Relaxed structures: P63mc CuI(11-20) on Ia-3 Lu2O3(100)

2 cells of CuI(11-20) on 1 of Lu2O3(100), with [1-10-1] along [001]; the film is strained by +4.0% and −0.9% in the plane and −1.1% along its normal. The learned potential PET-MAD placed the film on the substrate, for up to three pairs of terminations. DFT then relaxed up to 6 Å on each side of the interface, with the rest of the substrate held and the rest of the film rigid, and the same atoms of each slab alone.

The strained slab of P63mc CuI(11-20) alone (36 Cu and 36 I atoms), relaxed in r2SCAN+rVV10:
72
Lattice="10.2395 0 0 0 10.2395 0 0 0 30.24" pbc="T T F"
I 3.69 0.36 6.826
I 4.629 4.529 6.833
I 8.812 5.486 6.825
I 9.756 9.659 6.816
Cu 3.535 2.573 8.094
Cu 6.863 4.365 8.051
Cu 8.655 7.71 8.072
Cu 1.732 9.492 8.062
Cu 5.252 0.673 8.801
Cu 10.075 0.971 8.799
Cu 0.129 5.799 8.803
Cu 4.957 6.093 8.802
I 7.432 2.02 8.942
I 1.173 3.158 8.937
I 2.313 7.143 8.94
I 6.298 8.274 8.938
Cu 2.966 2.954 10.759
Cu 7.236 3.813 10.763
Cu 8.087 8.075 10.763
Cu 2.115 8.929 10.766
I 3.927 0.559 11.043
I 4.836 4.769 11.043
I 9.047 5.679 11.042
I 9.956 9.89 11.042
Cu 5.599 0.46 13.038
Cu 9.859 1.319 13.04
I 7.444 2.311 13.041
I 1.474 3.161 13.04
Cu 0.48 5.58 13.038
Cu 4.739 6.439 13.04
I 2.324 7.43 13.041
I 6.593 8.281 13.04
I 4.033 0.602 15.125
Cu 3.039 3.02 15.123
Cu 7.299 3.879 15.125
I 4.884 4.871 15.127
I 9.153 5.721 15.125
Cu 8.159 8.139 15.123
Cu 2.179 8.999 15.125
I 10.004 9.99 15.127
Cu 5.599 0.46 17.209
Cu 9.859 1.319 17.211
I 7.444 2.311 17.213
I 1.474 3.162 17.211
Cu 0.48 5.58 17.209
Cu 4.739 6.439 17.211
I 2.324 7.43 17.213
I 6.593 8.281 17.211
I 3.93 0.558 19.208
I 4.834 4.772 19.21
I 9.05 5.678 19.208
I 9.954 9.892 19.21
Cu 2.967 2.952 19.489
Cu 7.232 3.813 19.49
Cu 8.087 8.072 19.489
Cu 2.112 8.933 19.49
I 7.428 2.021 21.314
I 1.176 3.154 21.314
I 2.308 7.141 21.314
I 6.296 8.274 21.314
Cu 5.258 0.652 21.451
Cu 10.044 0.986 21.452
Cu 0.139 5.772 21.451
Cu 4.924 6.105 21.452
Cu 3.538 2.571 22.17
Cu 6.845 4.377 22.165
Cu 8.658 7.691 22.17
Cu 1.726 9.497 22.165
I 3.681 0.353 23.418
I 4.631 4.528 23.424
I 8.801 5.473 23.418
I 9.751 9.648 23.424

The interface (36 Cu, 36 I, 64 Lu and 96 O atoms), relaxed in r2SCAN+rVV10:
232
Lattice="10.2395 0 0 0 10.2395 0 0 0 53.76" pbc="T T F"
O 6.517 3.846 6.843
O 8.832 6.405 6.84
Lu 7.676 5.127 7.982
Lu 5.659 2.553 8.076
Lu 9.704 7.688 8.079
Lu 2.559 0.004 8.469
O 3.798 1.747 8.864
O 1.325 8.504 8.863
O 9.054 3.707 9.136
O 6.299 6.54 9.133
O 6.686 1.093 9.152
O 8.674 9.147 9.15
O 1.27 1.055 9.643
O 3.849 9.192 9.644
O 6.228 3.75 9.681
O 9.127 6.491 9.68
Lu 7.818 2.479 10.375
Lu 7.538 7.766 10.373
Lu 5.226 0.359 10.484
Lu 10.132 9.886 10.484
Lu 2.593 2.447 10.569
Lu 9.99 4.841 10.601
Lu 5.369 5.402 10.601
Lu 2.527 7.798 10.57
O 3.978 3.891 11.521
O 1.143 6.353 11.52
O 9.189 1.201 11.566
O 6.17 9.043 11.567
O 3.575 1.12 11.849
O 1.203 3.571 11.817
O 3.92 6.671 11.815
O 1.545 9.122 11.849
O 8.62 3.979 11.931
O 6.742 6.266 11.929
O 6.389 1.565 11.996
O 8.974 8.679 11.996
Lu 2.561 5.123 12.707
Lu 7.679 0.001 12.778
Lu 4.814 2.562 13.087
Lu 9.9 2.554 13.095
Lu 0.304 7.681 13.088
Lu 5.458 7.688 13.094
Lu 2.559 0 13.442
Lu 7.678 5.121 13.482
O 1.23 1.562 14.23
O 6.349 3.558 14.23
O 9.01 6.682 14.23
O 3.89 8.678 14.23
O 8.678 1.11 14.35
O 3.558 4.01 14.35
O 1.562 6.229 14.35
O 6.682 9.13 14.35
O 4.01 1.23 14.682
O 9.13 3.89 14.682
O 6.229 6.349 14.682
O 1.11 9.01 14.682
Lu 0 0.339 15.68
Lu 2.56 2.56 15.68
Lu 7.68 2.56 15.68
Lu 5.12 4.78 15.68
Lu 0 5.459 15.68
Lu 2.56 7.68 15.68
Lu 7.68 7.68 15.68
Lu 5.12 9.9 15.68
O 6.229 1.23 16.678
O 1.11 3.89 16.678
O 4.01 6.349 16.678
O 9.13 9.01 16.678
O 1.562 1.11 17.011
O 6.682 4.01 17.011
O 8.678 6.229 17.011
O 3.558 9.13 17.011
O 9.01 1.562 17.131
O 3.89 3.558 17.131
O 1.23 6.682 17.131
O 6.349 8.678 17.131
Lu 7.68 0 17.901
Lu 2.56 5.12 17.901
Lu 0.339 2.56 18.24
Lu 5.459 2.56 18.24
Lu 4.78 7.68 18.24
Lu 9.9 7.68 18.24
Lu 2.56 0 18.58
Lu 7.68 5.12 18.58
O 3.89 1.562 19.35
O 9.01 3.558 19.35
O 6.349 6.682 19.35
O 1.23 8.678 19.35
O 6.682 1.11 19.47
O 1.562 4.01 19.47
O 3.558 6.229 19.47
O 8.678 9.13 19.47
O 1.11 1.23 19.802
O 6.229 3.89 19.802
O 9.13 6.349 19.802
O 4.01 9.01 19.802
Lu 5.12 0.339 20.8
Lu 2.56 2.56 20.8
Lu 7.68 2.56 20.8
Lu 0 4.78 20.8
Lu 5.12 5.459 20.8
Lu 2.56 7.68 20.8
Lu 7.68 7.68 20.8
Lu 0 9.9 20.8
O 9.13 1.23 21.798
O 4.01 3.89 21.798
O 1.11 6.349 21.798
O 6.229 9.01 21.798
O 3.558 1.11 22.13
O 8.678 4.01 22.13
O 6.682 6.229 22.13
O 1.562 9.13 22.13
O 6.349 1.562 22.25
O 1.23 3.558 22.25
O 3.89 6.682 22.25
O 9.01 8.678 22.25
Lu 2.564 5.122 22.967
Lu 7.678 10.237 23.006
Lu 4.782 2.551 23.372
Lu 9.925 2.555 23.356
Lu 0.341 7.692 23.365
Lu 5.435 7.678 23.368
Lu 2.559 10.237 23.699
Lu 7.676 5.123 23.759
O 1.25 1.565 24.452
O 3.52 4.01 24.542
O 1.616 6.254 24.509
O 3.868 8.672 24.459
O 8.701 1.111 24.575
O 6.327 3.584 24.646
O 9.026 6.663 24.632
O 6.669 9.117 24.571
O 4.038 1.216 24.888
O 9.106 3.878 24.914
O 6.245 6.357 24.947
O 1.069 9.028 24.893
Lu 0.219 5.398 25.795
Lu 7.747 2.422 25.864
Lu 4.915 4.836 25.857
Lu 7.631 7.837 25.887
Lu 5.053 9.888 25.947
Lu 0.047 0.33 25.953
Lu 2.639 2.494 25.986
Lu 2.452 7.748 26.022
O 6.441 1.049 26.731
O 8.916 9.205 26.819
O 1.122 3.821 26.867
O 3.972 6.401 26.911
O 1.548 1.126 27.197
O 1.13 6.572 27.204
O 3.571 9.104 27.224
O 3.989 3.619 27.279
O 6.346 8.572 27.449
O 8.98 1.709 27.493
Lu 7.634 0.04 28.037
Lu 2.502 5.181 28.206
Lu 0.61 2.437 28.414
Lu 4.541 7.795 28.435
Cu 3.788 2.599 29.08
O 2.072 3.476 29.401
O 3.054 6.79 29.452
I 5.935 5.107 29.93
I 5.168 0.711 30.03
I 9.857 5.801 30.359
I 0.603 10.058 30.374
Cu 1.758 7.712 30.451
Cu 7.804 4.831 31.696
Cu 9.993 7.943 31.852
Cu 5.846 6.428 32.17
Cu 6.501 0.757 32.261
Cu 0.85 1.636 32.331
I 8.509 2.425 32.308
Cu 1.485 5.967 32.275
I 2.547 3.533 32.385
I 7.492 8.534 32.361
I 3.503 7.666 32.539
Cu 8.365 4.161 34.249
Cu 9.264 8.435 34.305
I 0.858 0.055 34.44
I 5.118 0.955 34.44
Cu 4.071 3.35 34.393
I 5.978 5.145 34.441
I 10.211 6.011 34.47
Cu 3.291 9.367 34.457
Cu 6.713 0.793 36.508
Cu 0.734 1.653 36.511
I 8.558 2.645 36.512
I 2.588 3.495 36.511
Cu 1.594 5.913 36.508
Cu 5.853 6.773 36.511
I 3.438 7.764 36.512
I 7.707 8.615 36.511
I 0.878 0.085 38.598
I 5.148 0.935 38.596
Cu 4.154 3.353 38.594
Cu 8.413 4.213 38.596
I 5.998 5.204 38.598
I 0.028 6.055 38.596
Cu 9.273 8.473 38.594
Cu 3.293 9.332 38.596
Cu 6.713 0.793 40.68
Cu 0.734 1.653 40.682
I 8.558 2.645 40.684
I 2.588 3.495 40.682
Cu 1.594 5.913 40.68
Cu 5.853 6.773 40.682
I 3.438 7.764 40.684
I 7.707 8.615 40.682
I 5.044 0.892 42.679
I 5.948 5.106 42.681
I 10.164 6.012 42.679
I 0.828 10.226 42.681
Cu 4.081 3.286 42.96
Cu 8.346 4.147 42.961
Cu 9.201 8.406 42.96
Cu 3.226 9.267 42.961
I 8.542 2.355 44.785
I 2.291 3.488 44.785
I 3.422 7.475 44.785
I 7.41 8.607 44.785
Cu 6.373 0.986 44.922
Cu 0.919 1.319 44.923
Cu 1.253 6.106 44.922
Cu 6.039 6.439 44.923
Cu 4.652 2.905 45.641
Cu 7.96 4.711 45.636
Cu 9.772 8.025 45.641
Cu 2.84 9.831 45.636
I 4.795 0.687 46.889
I 5.746 4.862 46.895
I 9.915 5.807 46.889
I 0.626 9.982 46.895
